Relaxed structures from a DFT study of gaseous TiEtCl3; name: trichloro(ethyl)titanium

They can include metastable forms and fragments. An ion may have rearranged or come apart. Learned potentials proposed many of the starting structures.

The neutral form of TiEtCl3 (2 C, 3 Cl, 5 H and 1 Ti atoms, singlet), relaxed in ωB97X-D3(BJ):
11
pbc="F F F"
Ti 1.042 0.685 0.881
C -1.23 -0.681 -0.426
C 0.139 -0.088 -0.743
H -1.689 -1.091 -1.331
H -1.155 -1.491 0.303
H -1.908 0.074 -0.024
H 0.089 0.744 -1.456
H 0.848 -0.831 -1.128
Cl 1.275 -1.016 2.226
Cl -0.337 2.224 1.581
Cl 2.926 1.47 0.116

The cation of TiEtCl3 (2 C, 3 Cl, 5 H and 1 Ti atoms, charge +1, doublet), relaxed in ωB97X-D3(BJ):
11
pbc="F F F"
Ti 1.061 0.704 0.94
C -1.232 -0.679 -0.419
C 0.049 -0.164 -0.932
H -1.737 -1.119 -1.305
H -1.124 -1.497 0.295
H -1.903 0.097 -0.049
H 0.076 0.784 -1.476
H 0.873 -0.855 -1.132
Cl 1.293 -0.939 2.259
Cl -0.248 2.219 1.636
Cl 2.892 1.449 0.183

The anion of TiEtCl3 (2 C, 3 Cl, 5 H and 1 Ti atoms, charge -1, doublet), relaxed in ωB97X-D3(BJ):
11
pbc="F F F"
Ti 1.084 0.726 0.894
C -1.259 -0.723 -0.459
C 0.126 -0.147 -0.753
H -1.775 -1.096 -1.356
H -1.19 -1.555 0.249
H -1.907 0.032 -0.001
H 0.06 0.691 -1.465
H 0.781 -0.901 -1.209
Cl 1.283 -1.102 2.281
Cl -0.291 2.435 1.629
Cl 3.089 1.64 0.192
